Relaxed surfaces of Sc2YPbN (P4/mmm)

Miller indices refer to the conventional cell with roughly a = 4.5 Å, c = 4.8 Å. A slab's termination, or an adsorbate's site, needn't be the most stable one. Unless it was free, the lattice is the bulk crystal's, which may come from another functional.

A (001) slab (3 N, 3 Pb, 6 Sc and 3 Y atoms), relaxed in r2SCAN with the first 5 atoms held:
15
Lattice="4.5092 0 0 0 4.5092 0 0 0 27.2537" pbc="T T F"
N 0 0 12.431
Sc 2.255 0 12.431
Sc 0 2.255 12.431
Y 0 0 14.822
Pb 2.255 2.255 14.822
Sc 2.255 0 7.592
Sc 0 2.255 7.592
N 0 0 7.661
Y 0 0 10.049
Pb 2.255 2.255 9.998
N 0 0 17.248
Sc 2.255 0 17.195
Sc 0 2.255 17.195
Pb 2.255 2.255 19.452
Y 0 0 19.578

A (100) slab (3 N, 3 Pb, 6 Sc and 3 Y atoms), relaxed in r2SCAN with the first 5 atoms held:
15
Lattice="4.5092 0 0 0 4.7815 0 0 0 26.5729" pbc="T T F"
Y 0 0 12.159
N 0 2.391 12.159
Sc 2.255 2.391 12.159
Pb 2.255 0 14.414
Sc 0 2.391 14.414
Y 0 0 7.479
Sc 2.255 2.391 7.693
N 0 2.391 7.751
Pb 2.255 0 9.847
Sc 0 2.391 9.928
Y 0 0 16.672
N 0 2.391 16.686
Sc 2.255 2.391 16.685
Sc 0 2.391 18.851
Pb 2.255 0 19.016

A (110) slab (8 N, 8 Pb, 16 Sc and 8 Y atoms, net moment 4 μB), relaxed in r2SCAN:
40
Lattice="6.3769 0 0 0 9.563 0 0 0 28.0539" pbc="T T F"
Sc 1.513 7.172 7.768
Sc 4.864 7.172 7.768
Y 0 0.168 9.098
Y 0 4.613 9.098
Pb 3.188 4.894 9.133
Pb 3.188 9.45 9.133
N 0 7.172 9.328
N 0 2.391 9.575
Sc 1.637 2.391 10.816
Sc 4.74 2.391 10.816
Sc 1.579 7.172 10.864
Sc 4.798 7.172 10.864
Y 3.188 0.002 12.432
N 3.188 2.391 12.438
Pb 0 4.783 12.398
Y 3.188 4.779 12.432
Pb 0 9.562 12.398
N 3.188 7.172 12.452
Sc 1.598 2.391 14.024
Sc 4.779 2.391 14.024
Sc 1.591 7.172 14.03
Sc 4.786 7.172 14.03
N 0 2.391 15.602
Y 0 4.784 15.622
N 0 7.172 15.616
Y 0 9.561 15.622
Pb 3.188 0.001 15.656
Pb 3.188 4.78 15.656
Sc 1.61 2.391 17.19
Sc 4.767 2.391 17.19
Sc 1.551 7.172 17.238
Sc 4.826 7.172 17.238
N 3.188 7.172 18.478
N 3.188 2.391 18.726
Pb 0 0.113 18.921
Pb 0 4.669 18.921
Y 3.188 4.95 18.955
Y 3.188 9.395 18.955
Sc 1.676 2.391 20.286
Sc 4.701 2.391 20.286

A (212) slab (14 N, 14 Pb, 28 Sc and 14 Y atoms, net moment 7.5 μB), relaxed in r2SCAN:
70
Lattice="6.5723 0 0 0.3849 19.193 0 0 0 26.0901" pbc="T T F"
Sc 2.044 17.197 7.57
Pb 5.588 17.666 7.672
Y 3.528 1.048 8.324
Y 0.519 10.628 8.381
Sc 0.104 1.045 8.473
Sc 3.597 10.691 8.579
N 2.08 15.537 8.65
N 5.161 5.79 8.881
Pb 2.009 3.818 9.044
Sc 5.159 3.833 9.05
Sc 2.09 13.412 9.07
Pb 5.495 13.31 9.171
Y 0.395 6.578 9.692
Sc 3.62 6.615 9.748
N 5.195 1.636 9.935
Sc 0.489 15.976 9.941
Y 3.921 15.997 9.889
N 2.106 11.278 10.031
Pb 2.325 18.739 10.641
Pb 5.444 9.206 10.751
Sc 5.579 18.716 10.776
Sc 2.079 9.186 10.887
Sc 3.655 2.238 11.434
Y 0.376 2.268 11.448
N 2.099 7.059 11.459
Sc 0.553 11.865 11.535
N 5.582 16.611 11.531
Y 3.849 11.871 11.574
Sc 2.116 4.955 12.176
Pb 5.437 4.953 12.198
Pb 2.319 14.525 12.29
Sc 5.591 14.522 12.344
N 2.128 2.815 12.977
Sc 0.577 7.602 13.045
Y 3.864 7.602 13.045
Y 0.77 17.198 13.045
Sc 4.056 17.198 13.045
N 5.599 12.389 13.113
Sc 2.136 0.682 13.746
Pb 5.408 0.679 13.8
Sc 5.611 10.248 13.914
Pb 2.29 10.25 13.892
Y 3.878 3.333 14.516
Sc 0.601 3.339 14.555
N 5.628 8.145 14.631
Y 0.778 12.935 14.642
N 2.53 17.786 14.559
Sc 4.072 12.965 14.656
Sc 5.648 6.018 15.203
Pb 2.283 5.998 15.339
Sc 2.533 15.681 15.314
Pb 5.787 15.658 15.449
N 5.621 3.926 16.06
Sc 1.051 18.421 16.149
N 2.532 13.568 16.155
Y 4.191 18.4 16.202
Sc 4.107 8.588 16.342
Y 0.76 8.626 16.398
Pb 2.233 1.893 16.919
Sc 5.637 1.791 17.02
Sc 2.568 11.37 17.04
Pb 5.718 11.386 17.047
N 2.566 9.414 17.209
N 6.032 18.86 17.441
Sc 4.13 4.512 17.511
Sc 1.05 14.159 17.618
Y 0.636 4.575 17.709
Y 4.199 14.155 17.766
Pb 2.524 16.731 18.418
Sc 6.068 17.2 18.52

A (211) slab (12 N, 12 Pb, 24 Sc and 12 Y atoms, net moment 5.8 μB), relaxed in r2SCAN:
60
Lattice="6.5723 0 0 -0.7699 15.9223 0 0 0 26.4485" pbc="T T F"
Y -0.506 15.681 7.666
Sc 2.449 7.925 7.82
Pb 1.563 2.537 8.457
Pb 1.173 10.524 8.536
Sc 4.757 2.536 8.677
Sc 4.5 10.516 8.654
N 1.345 6.617 8.848
N 0.845 14.537 8.861
Y 2.765 13.296 9.206
Sc 6.302 5.302 9.279
Y 2.999 5.15 9.42
Sc -0.508 13.072 9.535
Pb 4.58 7.883 10.293
N 4.839 3.889 10.384
N 4.387 11.842 10.38
Pb 4.324 15.839 10.383
Sc 1.096 15.906 10.434
Sc 1.142 7.885 10.515
Y 0.045 2.577 11.336
Sc 2.811 10.524 11.311
Sc 3.314 2.595 11.478
Y -0.453 10.5 11.455
Sc 4.865 5.263 12.188
Pb 1.209 13.127 12.241
Sc 4.405 13.156 12.226
N 1.776 1.219 12.326
Pb 1.547 5.171 12.297
N 1.307 9.177 12.345
Sc -0.547 15.76 13.141
Y 3.061 7.827 13.21
Y 2.742 15.758 13.239
Sc -0.223 7.825 13.307
N 4.796 6.443 14.123
N 4.495 14.407 14.103
Pb 5.025 2.491 14.151
Sc 1.398 10.429 14.222
Pb 4.593 10.457 14.207
Sc 1.707 2.399 14.26
Sc 3.258 5.067 14.97
Y -0.317 13.084 14.993
Y -0.045 5.085 15.112
Sc 2.992 13.061 15.137
Sc 4.661 15.699 15.934
Sc 4.706 7.678 16.014
N 1.733 3.773 16.064
Pb 1.479 7.745 16.065
N 1.415 11.742 16.068
Pb 1.222 15.702 16.156
Sc -0.261 10.513 16.913
Y 3.573 2.512 17.028
Sc 0.27 2.36 17.17
Y 3.037 10.288 17.243
N 5.228 1.045 17.601
N 4.958 9.047 17.587
Sc 1.815 5.126 17.772
Sc 1.302 13.068 17.795
Pb 4.63 13.06 17.912
Pb 5.009 5.125 17.991
Sc 3.353 15.66 18.628
Y -0.264 7.903 18.783

A (212) slab (7 N, 7 Pb, 14 Sc and 7 Y atoms, net moment 3.4 μB), relaxed in r2SCAN with the first 15 atoms held:
35
Lattice="6.5723 0 0 -3.0937 9.5965 0 0 0 25.3194" pbc="T T F"
Pb -1.162 9.16 10.733
Sc 2.124 9.16 10.733
Y 0.385 2.243 11.504
Sc 3.671 2.243 11.504
N 2.124 7.041 11.504
Pb -1.162 4.922 12.274
Sc 2.124 4.922 12.274
N 2.124 2.804 13.045
Sc 0.577 7.602 13.045
Y 3.864 7.602 13.045
Sc 2.124 0.685 13.816
Pb 5.41 0.685 13.816
Sc 0.577 3.364 14.586
Y 3.864 3.364 14.586
N -0.969 8.163 14.586
Sc -1.429 7.649 7.573
Pb 2.124 8.123 7.659
Y 3.533 1.081 8.36
Sc 0.126 1.114 8.491
N -1.394 5.976 8.643
Pb 2.011 3.771 9.106
Sc 5.183 3.855 9.077
Y 0.442 6.448 9.881
Sc 3.58 6.42 9.919
N 5.201 1.698 9.951
Sc -0.933 6.063 15.227
Pb 2.273 6.036 15.371
N -0.954 3.995 16.091
Sc -2.491 8.668 16.295
Y 0.739 8.693 16.354
Sc 5.64 1.837 17.027
Pb 2.221 1.857 16.962
N 2.541 9.469 17.18
Sc 4.156 4.604 17.565
Y 0.659 4.62 17.737

A (301) slab (8 N, 8 Pb, 16 Sc and 8 Y atoms, net moment 2.7 μB), relaxed in r2SCAN with the first 15 atoms held:
40
Lattice="4.5092 0 0 0 15.0365 0 0 0 27.488" pbc="T T F"
N 0 0.928 11.952
Sc 2.255 0.928 11.952
Pb 2.255 8.447 11.952
Y 0 3.209 12.669
Sc 0 10.727 12.669
N 0 5.49 13.386
Sc 2.255 5.49 13.386
Pb 2.255 13.008 13.386
Sc 0 0.252 14.102
Y 0 7.771 14.102
Pb 2.255 2.533 14.819
N 0 10.051 14.819
Sc 2.255 10.051 14.819
Sc 0 4.814 15.536
Y 0 12.332 15.536
Sc 2.255 2.224 7.734
N 0 2.48 7.891
Y 0 4.691 8.164
Pb 2.255 14.54 9.069
N 0 6.862 9.226
Sc 2.255 6.871 9.193
Y 0 9.188 9.614
Sc 0 1.555 9.751
Sc 2.255 11.44 10.402
Pb 2.255 3.954 10.494
N 0 11.319 10.622
Y 0 13.664 11.101
Sc 0 6.164 11.267
N 0 14.588 16.242
Sc 2.255 14.597 16.245
Pb 2.255 7.093 16.397
Y 0 1.827 16.91
Sc 0 9.526 16.996
Sc 2.255 4.1 17.603
N 0 4.146 17.685
Pb 2.255 11.65 17.758
Sc 0 13.953 18.309
Y 0 6.285 18.603
Pb 2.255 1.125 19.136
Sc 0 3.258 19.622

A (311) slab (8 N, 8 Pb, 16 Sc and 8 Y atoms, net moment 4.2 μB), relaxed in r2SCAN with the first 14 atoms held:
40
Lattice="6.5723 0 0 2.7088 10.8254 0 0 0 26.2317" pbc="T T F"
Sc 3.286 1.878 11.749
Y 6.572 1.878 11.749
Pb 4.641 7.291 11.749
Sc 7.927 7.291 11.749
N 1.739 0.387 12.433
Pb 1.547 4.309 13.116
Sc 4.833 4.309 13.116
Sc 2.901 9.721 13.116
Y 6.187 9.721 13.116
N 7.927 8.23 13.799
Sc 1.739 1.326 14.482
Pb 5.025 1.326 14.482
Y 3.094 6.739 14.482
Sc 6.38 6.739 14.482
Y 2.73 10.617 7.536
Sc 5.814 10.752 7.741
N 4.419 9.312 8.467
Pb 1.574 2.36 8.882
Y 6.182 7.727 8.855
Sc 4.847 2.445 9.056
Sc 2.893 7.833 9.1
N 7.898 6.425 9.806
Y 3.076 4.861 10.24
Sc 6.387 4.864 10.348
Pb 7.705 10.275 10.303
Sc 4.411 10.246 10.452
N 4.82 3.363 11.016
N 4.835 5.269 15.158
Sc 3.317 3.723 15.783
Y 6.55 3.741 15.815
Pb 4.595 9.189 15.933
Sc 7.963 9.004 16.061
N 1.766 2.303 16.526
Sc 4.822 6.113 17.147
Pb 1.547 6.163 17.25
Sc 0.197 0.784 17.318
Y 3.49 0.731 17.424
N 7.969 10.379 17.446
Sc 1.775 3.38 18.383
Pb 4.95 3.346 18.576

A (101) slab (8 N, 8 Pb, 16 Sc and 8 Y atoms, net moment 4.6 μB), relaxed in r2SCAN:
40
Lattice="6.5723 0 0 0 9.0184 0 0 0 28.4221" pbc="T T F"
Y 0.107 0 7.587
Sc 3.222 0 7.774
Pb 5.12 2.235 9.241
Sc 1.702 2.415 9.184
Sc 1.702 6.603 9.184
Pb 5.12 6.784 9.241
N 1.73 0 9.312
N 1.693 4.509 9.543
Sc 0.104 4.509 10.849
Y 3.523 4.509 10.833
Sc 0.192 0 10.909
Y 3.47 0 10.942
N 5.225 0 12.581
Pb 1.949 2.265 12.557
Sc 5.217 2.253 12.585
N 5.2 4.509 12.581
Pb 1.949 6.753 12.557
Sc 5.217 6.766 12.585
Y 0.393 0 14.218
Sc 3.678 0 14.227
Y 0.377 4.509 14.204
Sc 3.664 4.509 14.195
N 2.142 0 15.841
Sc 2.125 2.257 15.837
N 2.117 4.509 15.841
Sc 2.125 6.762 15.837
Pb 5.393 2.244 15.865
Pb 5.393 6.775 15.865
Sc 0.578 4.509 17.514
Y 3.872 4.509 17.48
Sc 0.665 0 17.573
Y 3.82 0 17.589
N 5.649 0 18.879
N 5.612 4.509 19.11
Sc 5.64 2.094 19.238
Pb 2.222 2.275 19.181
Pb 2.222 6.744 19.181
Sc 5.64 6.924 19.238
Sc 4.12 4.509 20.648
Y 0.663 4.509 20.835

A (111) slab (8 N, 8 Pb, 16 Sc and 8 Y atoms, net moment 5.1 μB), relaxed in r2SCAN:
40
Lattice="6.3769 0 0 0 11.4942 0 0 0 25.911" pbc="T T F"
N 0 1.93 8.165
Y 0 3.967 8.767
Sc 1.592 1.036 8.856
Sc 4.785 1.036 8.856
Pb 3.188 4.151 8.918
Pb 0 9.743 8.856
Y 3.188 9.747 8.884
Sc 1.541 6.82 9.054
Sc 4.836 6.82 9.054
N 3.188 0.138 10.308
N 0 5.963 10.341
Pb 0 2.228 11.607
Y 3.188 2.2 11.569
Sc 1.579 5.043 11.621
Sc 4.798 5.043 11.621
Pb 3.188 7.952 11.558
Sc 1.591 10.836 11.637
Sc 4.786 10.836 11.637
Y 0 7.975 11.672
N 3.188 4.168 12.947
N 0 9.975 12.964
Y 3.188 6.168 14.239
Y 0 0.45 14.342
Pb 3.188 0.421 14.304
Sc 1.598 3.308 14.274
Sc 4.779 3.308 14.274
Sc 1.61 9.1 14.29
Sc 4.767 9.1 14.29
Pb 0 6.192 14.353
N 0 2.511 15.603
N 3.188 8.18 15.57
Sc 1.647 7.324 16.857
Sc 4.73 7.324 16.857
Y 0 4.397 17.027
Pb 0 9.992 16.993
Sc 1.597 1.613 17.055
Sc 4.78 1.613 17.055
Pb 3.188 4.4 17.055
Y 3.188 10.176 17.144
N 3.188 0.72 17.746

A (113) slab (8 N, 8 Pb, 16 Sc and 8 Y atoms, net moment 5.2 μB), relaxed in r2SCAN with the first 15 atoms held:
40
Lattice="6.3769 0 0 3.1885 10.6939 0 0 0 25.9923" pbc="T T F"
Sc 1.594 4.633 11.214
Sc 4.783 4.633 11.214
Pb 3.188 9.98 11.214
Y 6.377 9.98 11.214
N 6.377 3.207 11.927
Sc 1.594 1.781 12.64
Sc 4.783 1.781 12.64
Y 3.188 7.128 12.64
Pb 6.377 7.128 12.64
N 3.188 0.355 13.353
Pb 3.188 4.276 14.065
Y 6.377 4.276 14.065
Sc 4.783 9.623 14.065
Sc 7.971 9.623 14.065
N 3.188 8.197 14.778
N 6.377 0.602 8.048
Sc 4.82 10.221 8.23
Sc 7.934 10.221 8.23
Y 3.188 4.978 8.388
Pb 6.377 5.214 8.45
N 6.377 8.89 9.201
Y 6.377 2.181 9.539
Sc 4.805 7.471 9.745
Sc 7.949 7.471 9.745
Pb 3.188 2.174 9.875
N 3.188 6.039 10.423
Y 3.188 1.409 15.428
Pb 6.377 1.374 15.531
Sc 4.778 6.758 15.473
Sc 7.976 6.758 15.473
N 6.377 5.364 16.272
Pb 6.377 9.258 16.899
Sc 1.614 3.922 16.967
Sc 4.763 3.922 16.967
Y 3.188 9.104 17.018
N 3.188 2.479 17.516
Sc 1.711 1.157 18.286
Sc 4.666 1.157 18.286
Pb 3.188 6.19 18.267
Y 6.377 6.449 18.3

A (311) slab (8 N, 8 Pb, 16 Sc and 8 Y atoms, net moment 4.9 μB), relaxed in r2SCAN with the first 15 atoms held:
40
Lattice="6.5723 0 0 2.7088 10.8254 0 0 0 25.5484" pbc="T T F"
Sc 3.286 1.878 11.066
Y 6.572 1.878 11.066
Pb 4.641 7.291 11.066
Sc 7.927 7.291 11.066
N 1.739 0.387 11.749
Pb 1.547 4.309 12.433
Sc 4.833 4.309 12.433
Sc 2.901 9.721 12.433
Y 6.187 9.721 12.433
N 7.927 8.23 13.116
Sc 1.739 1.326 13.799
Pb 5.025 1.326 13.799
Y 3.094 6.739 13.799
Sc 6.38 6.739 13.799
N 4.833 5.248 14.482
Y 6.086 7.716 8.112
N 4.372 8.974 8.093
Pb 1.591 2.434 8.305
Sc 2.693 7.974 8.269
Sc 4.853 2.378 8.455
N 7.892 6.397 9.177
Y 3.108 4.896 9.538
Sc 4.445 10.364 9.504
Pb 7.724 10.256 9.639
Sc 6.439 4.837 9.687
N 4.829 3.364 10.333
Sc 3.32 3.717 15.124
Y 6.577 3.751 15.143
Sc 7.966 9.186 15.101
Pb 4.64 9.161 15.231
N 1.757 2.274 15.888
Sc 6.714 0.836 16.579
Sc 4.84 6.013 16.562
Pb 8.111 6.222 16.619
Y 3.465 0.763 16.705
N 7.967 10.039 17.086
Sc 1.766 3.343 17.734
Sc 6.583 8.596 17.801
Pb 4.981 3.252 17.923
Y 3.097 8.756 17.995
